Relaxed structures from a DFT study of CH3NH adsorbed on Si-terminated TiSi(210) (axes b < c < a)

They can include metastable forms and reference structures, such as a clean host or a free molecule. Learned potentials proposed many of the starting structures, and made any amorphous part.

A slab (CH4NSi32Ti32), relaxed in rev-vdW-DF2 with the first 36 atoms held:
70
Lattice="10.9641 0 0 -4.5495 8.8918 0 0 0 25" pbc="T T F"
Si -0.157 1.901 6
Si 4.657 3.206 6
Si -2.432 6.347 6
Si 2.382 7.652 6
Ti 2.087 3.151 6.142
Ti 6.984 4.295 6.142
Ti -0.188 7.597 6.142
Ti 4.709 8.741 6.142
Ti 1.447 0.019 6.636
Ti 6.344 1.162 6.636
Ti -0.828 4.465 6.636
Ti 4.069 5.608 6.636
Si 3.774 1.107 6.778
Si 8.588 2.413 6.778
Si 1.499 5.553 6.778
Si 6.313 6.859 6.778
Si 8.401 0.67 8.426
Si 2.251 1.975 8.426
Si 6.126 5.116 8.426
Si -0.024 6.421 8.426
Ti -0.319 1.92 8.568
Ti 4.578 3.064 8.568
Ti -2.594 6.366 8.568
Ti 2.303 7.51 8.568
Ti 7.73 3.234 9.062
Ti 1.663 4.377 9.062
Ti 5.455 7.68 9.062
Ti -0.612 8.823 9.062
Si 6.182 1.181 9.204
Si -0.907 4.322 9.204
Si 3.907 5.627 9.204
Si -3.182 8.768 9.204
Si -0.155 0.744 10.852
Si 3.72 3.885 10.852
Si -2.43 5.19 10.852
Si 1.445 8.331 10.852
Ti 8.228 0.687 11.019
Ti 2.176 1.818 11.044
Ti 5.954 5.146 11.028
Ti -0.102 6.265 11.037
Ti 5.334 1.986 11.546
Ti -0.744 3.142 11.508
Ti 3.038 6.446 11.506
Ti -3.031 7.585 11.514
Si 7.634 3.122 11.63
Si 1.519 4.34 11.625
Si 5.34 7.585 11.626
Si -0.759 8.782 11.632
Ti -2.499 5.068 13.347
Ti 1.289 8.313 13.327
Ti -0.225 0.623 13.357
Ti 3.572 3.915 13.36
Si 6.144 3.954 13.394
Si 1.302 2.712 13.531
Si -0.985 7.15 13.532
Si 3.878 8.377 13.501
Ti 2.912 0.791 13.782
Ti 0.655 5.258 13.768
Ti 5.571 6.359 13.772
Ti 7.828 1.923 13.86
Si -0.94 3.173 14.189
Si 2.946 6.28 14.179
Si -3.229 7.618 14.195
Si 5.169 1.846 14.268
N 6.515 1.932 15.583
H 6.557 2.859 16.022
H 1.878 8.786 16.158
C 6.521 0.884 16.628
H 7.472 0.905 17.18
H 5.684 1.016 17.334

A slab (CH4NSi32Ti32), relaxed in rev-vdW-DF2 with the first 36 atoms held:
70
Lattice="10.9641 0 0 -4.5495 8.8918 0 0 0 25" pbc="T T F"
Si -0.157 1.901 6
Si 4.657 3.206 6
Si -2.432 6.347 6
Si 2.382 7.652 6
Ti 2.087 3.151 6.142
Ti 6.984 4.295 6.142
Ti -0.188 7.597 6.142
Ti 4.709 8.741 6.142
Ti 1.447 0.019 6.636
Ti 6.344 1.162 6.636
Ti -0.828 4.465 6.636
Ti 4.069 5.608 6.636
Si 3.774 1.107 6.778
Si 8.588 2.413 6.778
Si 1.499 5.553 6.778
Si 6.313 6.859 6.778
Si 8.401 0.67 8.426
Si 2.251 1.975 8.426
Si 6.126 5.116 8.426
Si -0.024 6.421 8.426
Ti -0.319 1.92 8.568
Ti 4.578 3.064 8.568
Ti -2.594 6.366 8.568
Ti 2.303 7.51 8.568
Ti 7.73 3.234 9.062
Ti 1.663 4.377 9.062
Ti 5.455 7.68 9.062
Ti -0.612 8.823 9.062
Si 6.182 1.181 9.204
Si -0.907 4.322 9.204
Si 3.907 5.627 9.204
Si -3.182 8.768 9.204
Si -0.155 0.744 10.852
Si 3.72 3.885 10.852
Si -2.43 5.19 10.852
Si 1.445 8.331 10.852
Ti 8.228 0.687 11.021
Ti 2.175 1.819 11.044
Ti 5.955 5.146 11.029
Ti -0.103 6.265 11.037
Ti 5.333 1.986 11.547
Ti -0.744 3.142 11.509
Ti 3.038 6.447 11.507
Ti -3.031 7.585 11.513
Si 7.634 3.121 11.629
Si 1.52 4.34 11.626
Si 5.34 7.586 11.626
Si -0.76 8.782 11.631
Ti -2.499 5.069 13.346
Ti 1.289 8.314 13.322
Ti -0.225 0.623 13.357
Ti 3.576 3.914 13.363
Si 6.146 3.948 13.398
Si 1.303 2.712 13.532
Si -0.985 7.151 13.53
Si 3.877 8.381 13.505
Ti 2.915 0.792 13.784
Ti 0.657 5.261 13.769
Ti 5.572 6.358 13.77
Ti 7.832 1.927 13.862
Si -0.94 3.176 14.19
Si 2.947 6.284 14.184
Si -3.229 7.618 14.194
Si 5.173 1.843 14.278
N 6.529 1.856 15.596
H 6.553 0.921 16.019
H 6.498 3.872 16.238
C 6.557 2.868 16.68
H 7.501 2.795 17.24
H 5.708 2.735 17.37

A slab (CH4NSi32Ti32), relaxed in rev-vdW-DF2 with the first 36 atoms held:
70
Lattice="10.9641 0 0 -4.5495 8.8918 0 0 0 25" pbc="T T F"
Si -0.157 1.901 6
Si 4.657 3.206 6
Si -2.432 6.347 6
Si 2.382 7.652 6
Ti 2.087 3.151 6.142
Ti 6.984 4.295 6.142
Ti -0.188 7.597 6.142
Ti 4.709 8.741 6.142
Ti 1.447 0.019 6.636
Ti 6.344 1.162 6.636
Ti -0.828 4.465 6.636
Ti 4.069 5.608 6.636
Si 3.774 1.107 6.778
Si 8.588 2.413 6.778
Si 1.499 5.553 6.778
Si 6.313 6.859 6.778
Si 8.401 0.67 8.426
Si 2.251 1.975 8.426
Si 6.126 5.116 8.426
Si -0.024 6.421 8.426
Ti -0.319 1.92 8.568
Ti 4.578 3.064 8.568
Ti -2.594 6.366 8.568
Ti 2.303 7.51 8.568
Ti 7.73 3.234 9.062
Ti 1.663 4.377 9.062
Ti 5.455 7.68 9.062
Ti -0.612 8.823 9.062
Si 6.182 1.181 9.204
Si -0.907 4.322 9.204
Si 3.907 5.627 9.204
Si -3.182 8.768 9.204
Si -0.155 0.744 10.852
Si 3.72 3.885 10.852
Si -2.43 5.19 10.852
Si 1.445 8.331 10.852
Ti 2.172 1.827 11.035
Ti 5.953 5.141 11.021
Ti -0.102 6.271 11.034
Ti 8.236 0.688 11.05
Ti 5.32 2.004 11.504
Ti -0.75 3.14 11.513
Ti 3.052 6.447 11.502
Ti -3.014 7.587 11.502
Si 7.62 3.14 11.625
Si 1.517 4.347 11.621
Si -0.754 8.8 11.618
Si 5.364 7.568 11.695
Ti 3.577 3.925 13.344
Ti -2.464 5.084 13.347
Ti 1.319 8.386 13.348
Ti -0.214 0.657 13.359
Si 1.304 2.734 13.531
Si 6.181 3.92 13.488
Si -0.959 7.19 13.515
Si 3.908 8.371 13.544
Ti 2.943 0.843 13.757
Ti 7.864 1.91 13.767
Ti 0.641 5.274 13.754
Ti 5.588 6.323 14.076
Si 5.237 1.864 14.188
Si -0.939 3.186 14.197
Si 2.899 6.306 14.155
Si -3.186 7.674 14.15
N 5.727 5.876 15.944
H 4.826 5.541 16.305
H 7.7 6.141 16.614
C 6.756 5.688 16.951
H 6.944 4.612 17.137
H 6.473 6.15 17.913

A slab (CH4NSi32Ti32), relaxed in rev-vdW-DF2 with the first 36 atoms held:
70
Lattice="10.9641 0 0 -4.5495 8.8918 0 0 0 25" pbc="T T F"
Si -0.157 1.901 6
Si 4.657 3.206 6
Si -2.432 6.347 6
Si 2.382 7.652 6
Ti 2.087 3.151 6.142
Ti 6.984 4.295 6.142
Ti -0.188 7.597 6.142
Ti 4.709 8.741 6.142
Ti 1.447 0.019 6.636
Ti 6.344 1.162 6.636
Ti -0.828 4.465 6.636
Ti 4.069 5.608 6.636
Si 3.774 1.107 6.778
Si 8.588 2.413 6.778
Si 1.499 5.553 6.778
Si 6.313 6.859 6.778
Si 8.401 0.67 8.426
Si 2.251 1.975 8.426
Si 6.126 5.116 8.426
Si -0.024 6.421 8.426
Ti -0.319 1.92 8.568
Ti 4.578 3.064 8.568
Ti -2.594 6.366 8.568
Ti 2.303 7.51 8.568
Ti 7.73 3.234 9.062
Ti 1.663 4.377 9.062
Ti 5.455 7.68 9.062
Ti -0.612 8.823 9.062
Si 6.182 1.181 9.204
Si -0.907 4.322 9.204
Si 3.907 5.627 9.204
Si -3.182 8.768 9.204
Si -0.155 0.744 10.852
Si 3.72 3.885 10.852
Si -2.43 5.19 10.852
Si 1.445 8.331 10.852
Ti 8.24 0.718 11.01
Ti 2.164 1.826 11.048
Ti 5.958 5.123 11.046
Ti -0.103 6.277 11.037
Ti 5.326 1.997 11.516
Ti -0.751 3.147 11.486
Ti 3.044 6.429 11.484
Ti -3.019 7.585 11.5
Si 1.518 4.344 11.62
Si 5.365 7.572 11.595
Si -0.765 8.801 11.621
Si 7.635 3.129 11.69
Ti -2.545 5.15 13.337
Si 3.812 8.272 13.275
Ti 1.278 8.363 13.348
Ti 3.599 3.911 13.356
Ti 10.616 0.664 13.489
Si -1.001 7.2 13.533
Si 1.296 2.747 13.552
Si 6.187 3.914 13.561
Ti 0.69 5.344 13.733
Ti 2.941 0.85 13.764
Ti 5.581 6.348 13.751
Ti 8.003 1.861 13.951
Si -0.914 3.417 14.06
Si 5.255 1.837 14.203
Si 2.987 6.282 14.207
Si -3.251 7.685 14.189
N 9.334 0.956 15.328
H 8.94 0.042 15.583
H -0.474 2.414 16.374
C 9.942 1.481 16.572
H -0.308 0.752 16.992
H 9.172 1.697 17.332

A slab (CH4NSi32Ti32), relaxed in rev-vdW-DF2 with the first 36 atoms held:
70
Lattice="10.9641 0 0 -4.5495 8.8918 0 0 0 25" pbc="T T F"
Si -0.157 1.901 6
Si 4.657 3.206 6
Si -2.432 6.347 6
Si 2.382 7.652 6
Ti 2.087 3.151 6.142
Ti 6.984 4.295 6.142
Ti -0.188 7.597 6.142
Ti 4.709 8.741 6.142
Ti 1.447 0.019 6.636
Ti 6.344 1.162 6.636
Ti -0.828 4.465 6.636
Ti 4.069 5.608 6.636
Si 3.774 1.107 6.778
Si 8.588 2.413 6.778
Si 1.499 5.553 6.778
Si 6.313 6.859 6.778
Si 8.401 0.67 8.426
Si 2.251 1.975 8.426
Si 6.126 5.116 8.426
Si -0.024 6.421 8.426
Ti -0.319 1.92 8.568
Ti 4.578 3.064 8.568
Ti -2.594 6.366 8.568
Ti 2.303 7.51 8.568
Ti 7.73 3.234 9.062
Ti 1.663 4.377 9.062
Ti 5.455 7.68 9.062
Ti -0.612 8.823 9.062
Si 6.182 1.181 9.204
Si -0.907 4.322 9.204
Si 3.907 5.627 9.204
Si -3.182 8.768 9.204
Si -0.155 0.744 10.852
Si 3.72 3.885 10.852
Si -2.43 5.19 10.852
Si 1.445 8.331 10.852
Ti 8.228 0.697 11.036
Ti 2.164 1.825 11.023
Ti 5.954 5.145 11.043
Ti -0.099 6.264 11.03
Ti 5.322 2.003 11.509
Ti -0.749 3.136 11.506
Ti 3.037 6.44 11.515
Ti -3.024 7.607 11.546
Si 7.618 3.139 11.627
Si 1.519 4.338 11.626
Si 5.338 7.583 11.632
Si -0.758 8.811 11.628
Ti -0.262 0.631 13.322
Ti 1.306 8.35 13.347
Ti 3.58 3.905 13.357
Ti -2.492 5.06 13.361
Si -0.957 7.121 13.399
Si 1.31 2.688 13.508
Si 6.17 3.916 13.532
Si 3.881 8.357 13.528
Ti 7.86 1.901 13.77
Ti 0.663 5.246 13.772
Ti 5.555 6.345 13.783
Ti 2.943 0.779 13.864
Si 5.233 1.829 14.191
Si -0.938 3.164 14.183
Si 2.947 6.267 14.195
Si -3.239 7.567 14.278
N -2.426 8.656 15.595
H 1.384 0.335 16.018
H -0.831 7.422 16.236
C -1.589 8.082 16.677
H -1.071 8.886 17.22
H -2.201 7.496 17.383
